Relaxed surfaces of LiRbK2Si2Ge2 (Pmmn)

Miller indices refer to the conventional cell with roughly a = 6.6 Å, b = 12.2 Å, c = 6.2 Å. A slab's termination, or an adsorbate's site, needn't be the most stable one. Unless it was free, the lattice is the bulk crystal's, which may come from another functional.

A (120) slab (12 Ge, 12 K, 6 Li, 6 Rb and 12 Si atoms), relaxed in r2SCAN with the first 28 atoms held:
48
Lattice="6.2412 0 0 0 17.8007 0 0 0 31.5473" pbc="T T F"
K 5.296 17.391 12.317
Li 1.871 3.891 12.498
Rb 3.628 12.791 12.498
K 5.296 8.192 12.679
Si 5.816 4.837 13.277
Ge 4.144 3.048 13.523
Ge 2.097 16.288 13.657
Si 0.425 14.498 13.903
K 0.945 11.143 14.501
Rb 2.613 6.544 14.682
Li 4.37 15.444 14.682
K 0.945 1.945 14.863
Si 0.425 16.39 15.46
Ge 2.097 14.6 15.706
Ge 4.144 10.04 15.841
Si 5.816 8.251 16.087
K 5.296 4.895 16.685
Rb 3.628 0.296 16.865
Li 1.871 9.196 16.865
K 5.296 13.498 17.046
Si 5.816 10.142 17.644
Ge 4.144 8.353 17.89
Ge 2.097 3.792 18.024
Si 0.425 2.003 18.271
K 0.945 16.448 18.868
Li 4.37 2.948 19.049
Rb 2.613 11.849 19.049
K 0.945 7.25 19.23
K 5.557 11.794 7.956
Rb 3.697 7.329 8.704
Ge 2.277 10.758 9.128
Si 0.564 9.003 9.424
K 0.875 5.64 10.308
Li 4.501 10.11 10.355
Si 0.579 11.022 10.888
Ge 2.172 9.217 11.29
Ge 4.104 4.782 11.508
Si 5.754 2.962 11.667
Si 0.487 3.878 19.881
Ge 2.138 2.058 20.039
Ge 4.07 15.423 20.257
Si 5.663 13.619 20.659
K 5.367 1.199 21.24
Li 1.741 14.531 21.192
Si 5.677 15.638 22.123
Ge 3.964 13.882 22.419
Rb 2.544 17.312 22.843
K 0.685 12.846 23.591
